Relaxed structures: I-4 Ni3P(110) on F-43m ZnS(110)

3 cells of Ni3P(110) on 4 of ZnS(110), with [1-11] along [1-1-2]; the film is strained by +1.6% and −0.8% in the plane and −0.2% along its normal. The learned potential PET-MAD placed the film on the substrate, for up to three pairs of terminations. DFT then relaxed up to 6 Å on each side of the interface, with the rest of the substrate held and the rest of the film rigid, and the same atoms of each slab alone.

The interface (72 Ni, 24 P, 40 S and 40 Zn atoms), relaxed in r2SCAN+rVV10:
176
Lattice="3.7975 5.3705 0 -11.3925 5.3705 0 0 0 43.2" pbc="T T F"
S -7.597 4.121 6.582
S -3.799 4.121 6.582
S -0.002 4.121 6.582
S -7.597 9.491 6.582
Zn -5.699 3.067 7.148
Zn -1.902 3.068 7.148
Zn 1.896 3.068 7.148
Zn -5.699 8.438 7.148
Zn -7.593 5.366 8.523
Zn -3.796 5.366 8.523
Zn 0.002 5.366 8.523
Zn -7.593 10.737 8.523
S -1.898 1.343 8.624
S -9.493 6.714 8.624
S -5.695 6.714 8.624
S -1.898 6.714 8.624
Zn -5.695 2.696 10.53
Zn -1.898 2.696 10.53
Zn 1.9 2.696 10.53
S -7.594 4.047 10.481
S -3.796 4.047 10.481
S 0.001 4.047 10.481
Zn -5.695 8.066 10.53
S -7.594 9.418 10.481
Zn 0 0 12.401
S -1.899 1.343 12.401
Zn -7.595 5.37 12.401
Zn -3.797 5.37 12.401
Zn 0 5.371 12.401
S -9.494 6.713 12.401
S -5.696 6.713 12.401
S -1.899 6.713 12.401
Zn -5.696 2.685 14.3
Zn -1.899 2.685 14.3
Zn 1.899 2.685 14.3
S -7.595 4.028 14.3
S -3.797 4.028 14.3
S 0 4.028 14.3
Zn -5.696 8.056 14.3
S -7.595 9.398 14.3
Zn 0 0 16.199
S -1.899 1.343 16.199
Zn -7.595 5.37 16.199
Zn -3.797 5.37 16.199
Zn 0 5.371 16.199
S -9.494 6.713 16.199
S -5.696 6.713 16.199
S -1.899 6.713 16.199
Zn -5.696 2.685 18.097
Zn -1.899 2.685 18.097
Zn 1.899 2.685 18.097
S -7.595 4.028 18.097
S -3.797 4.028 18.097
S 0 4.028 18.097
Zn -5.696 8.056 18.097
S -7.595 9.398 18.097
S -1.88 1.312 19.945
Zn -7.597 5.336 20.022
Zn -3.835 5.399 20.008
Zn -0.004 5.397 19.962
S -9.481 6.694 19.969
S -5.735 6.725 20.017
S -1.908 6.713 19.993
Zn -7.566 10.712 20.021
Zn -1.944 2.735 21.74
Zn 1.895 2.749 21.797
S -0.017 4.026 21.826
Zn -5.65 2.692 21.871
S -7.613 3.93 21.905
S -3.801 4.069 21.92
Zn -5.737 8.009 21.989
S -7.608 9.419 21.961
S -9.542 6.701 23.579
S -2.047 1.549 23.677
Zn -7.66 5.334 23.727
Zn 0.103 5.33 23.694
S -5.642 6.466 23.714
Zn -0.169 0.182 23.762
S -1.82 6.716 23.81
Zn -3.652 4.934 24.13
Ni -2.616 2.839 25.493
Ni -1.414 5.209 25.665
Ni -10.206 7.004 25.706
Ni -5.268 2.538 25.77
Ni -3.944 8.85 25.793
Ni -5.266 6.592 25.875
P -0.556 3.115 26.035
Ni 1.099 4.512 26.061
Ni -7.748 6.15 26.145
Ni -7.792 10.164 26.063
P -9.48 4.806 26.203
P -3.204 6.719 26.347
P -6.033 4.621 26.495
P 0.246 6.517 26.559
P -8.637 8.277 26.595
Ni -3.813 4.611 26.682
Ni -1.329 1.25 26.989
Ni -6.446 8.297 27
Ni 0.776 2.744 27.837
Ni -1.504 3.891 27.886
Ni -8.102 4.527 27.944
Ni -1.714 6.354 27.861
Ni -10.391 5.702 28.049
Ni -4.134 7.475 28.115
Ni -3.407 2.501 28.295
Ni -6.013 5.999 28.278
Ni -5.668 3.507 28.354
Ni 2.845 4.287 28.388
Ni 0.635 5.354 28.442
Ni -8.232 7.128 28.467
Ni -3.548 4.995 29.195
Ni -1.007 1.447 29.351
Ni -6.078 8.585 29.372
P -0.2 3.527 29.611
P -9.045 5.295 29.688
P -2.71 7.049 29.667
Ni 1.362 1.976 30.215
Ni -7.441 3.712 30.223
P -5.505 4.883 30.154
Ni -1.148 5.54 30.21
P 0.802 6.715 30.197
P -8.066 8.484 30.225
Ni -4.722 2.771 30.566
Ni -2.218 3.361 30.55
Ni 1.6 4.567 30.603
Ni -7.216 6.327 30.595
Ni -4.734 6.881 30.595
Ni -7.281 10.504 30.592
Ni -0.08 3.351 31.91
Ni -8.941 5.141 31.91
Ni -2.612 6.931 31.91
Ni -1.46 1.187 31.966
Ni -3.992 4.768 31.966
Ni -6.524 8.348 31.966
P 0.698 1.253 32.312
Ni -6.42 4.49 32.284
P -1.834 4.833 32.312
Ni -0.091 6.28 32.284
Ni -8.952 8.071 32.284
P -4.365 8.414 32.312
P -4.84 2.917 32.85
P 1.489 4.707 32.85
P -7.372 6.497 32.85
Ni -2.594 2.992 33.175
Ni -5.126 6.572 33.175
Ni -7.657 10.153 33.175
Ni -0.512 4.549 34.075
Ni -9.372 6.34 34.075
Ni -3.043 8.13 34.075
Ni -0.219 2.071 34.201
Ni -2.75 5.651 34.201
Ni -5.282 9.232 34.201
Ni -4.711 4.279 34.504
Ni 1.618 6.069 34.504
Ni -7.242 7.859 34.504
Ni 1.896 3.542 34.575
Ni -6.965 5.332 34.575
Ni -0.636 7.123 34.575
Ni -2.313 3.139 35.572
Ni -4.844 6.72 35.572
Ni -7.376 10.3 35.572
P 1.043 1.568 36.029
P -1.488 5.148 36.029
P -4.02 8.728 36.029
Ni 0.18 3.675 36.348
Ni -8.681 5.465 36.348
Ni -2.352 7.256 36.348
P -4.323 3.059 36.461
P 2.006 4.849 36.461
P -6.854 6.64 36.461
Ni -1.024 1.463 36.568
Ni -6.077 4.496 36.634
Ni -3.556 5.043 36.568
Ni 0.252 6.286 36.634
Ni -8.609 8.076 36.634
Ni -6.087 8.624 36.568

The strained slab of I-4 Ni3P(110) alone (72 Ni and 24 P atoms), relaxed in r2SCAN+rVV10:
96
Lattice="3.7975 5.3705 0 -11.3925 5.3705 0 0 0 24" pbc="T T F"
Ni -1.268 5.226 6.611
Ni -10.129 7.016 6.611
Ni -3.8 8.806 6.61
Ni -2.63 3.011 6.682
Ni -5.161 6.591 6.682
Ni -7.693 10.171 6.682
P -0.507 3.078 6.768
P -9.368 4.867 6.768
P -3.039 6.657 6.768
Ni -5.124 2.604 6.907
Ni 1.205 4.395 6.906
Ni -7.656 6.185 6.906
P -5.936 4.679 7.208
P 0.393 6.469 7.208
P -8.468 8.259 7.208
Ni -1.236 1.201 7.664
Ni -3.768 4.78 7.665
Ni -6.3 8.361 7.665
Ni 0.766 2.745 8.665
Ni -1.506 3.861 8.736
Ni -8.094 4.535 8.665
Ni -10.367 5.651 8.735
Ni -1.765 6.325 8.665
Ni -4.038 7.441 8.735
Ni -3.459 2.469 9.037
Ni 2.87 4.259 9.037
Ni -5.991 6.049 9.037
Ni -5.709 3.554 9.157
Ni 0.62 5.345 9.157
Ni -8.241 7.135 9.157
Ni -1.015 1.405 10.062
Ni -3.546 4.986 10.063
Ni -6.078 8.566 10.062
P -0.198 3.488 10.401
P -9.059 5.278 10.401
P -2.73 7.068 10.401
P -5.536 4.899 10.916
P 0.793 6.689 10.916
P -8.068 8.479 10.916
Ni -7.476 3.726 10.965
Ni -1.147 5.516 10.965
Ni -10.008 7.306 10.965
Ni -4.715 2.76 11.316
Ni -2.215 3.319 11.324
Ni 1.614 4.55 11.316
Ni -7.247 6.34 11.316
Ni -4.747 6.9 11.324
Ni -7.279 10.48 11.324
Ni -0.078 3.345 12.645
Ni -8.939 5.135 12.645
Ni -2.61 6.925 12.645
Ni -1.458 1.181 12.701
Ni -3.99 4.761 12.701
Ni -6.522 8.342 12.701
P 0.7 1.247 13.047
Ni -6.418 4.484 13.019
P -1.832 4.827 13.047
Ni -0.089 6.274 13.019
Ni -8.95 8.065 13.019
P -4.363 8.408 13.047
P -4.838 2.911 13.585
P 1.491 4.701 13.585
P -7.37 6.491 13.585
Ni -2.592 2.986 13.91
Ni -5.123 6.566 13.91
Ni -7.655 10.147 13.91
Ni -0.509 4.543 14.81
Ni -9.37 6.333 14.81
Ni -3.041 8.124 14.81
Ni -0.216 2.065 14.936
Ni -2.748 5.645 14.936
Ni -5.28 9.226 14.936
Ni -4.709 4.273 15.239
Ni 1.62 6.063 15.239
Ni -7.24 7.853 15.239
Ni 1.898 3.536 15.31
Ni -6.963 5.326 15.31
Ni -0.634 7.116 15.31
Ni -2.311 3.133 16.307
Ni -4.842 6.714 16.307
Ni -7.374 10.294 16.307
P 1.045 1.562 16.764
P -1.486 5.142 16.764
P -4.018 8.722 16.764
Ni 0.182 3.669 17.083
Ni -8.679 5.459 17.083
Ni -2.349 7.249 17.083
P -4.321 3.053 17.196
P 2.009 4.843 17.196
P -6.852 6.634 17.196
Ni -1.022 1.457 17.303
Ni -3.554 5.037 17.303
Ni -6.085 8.618 17.303
Ni -6.075 4.49 17.369
Ni 0.254 6.28 17.369
Ni -8.607 8.07 17.369
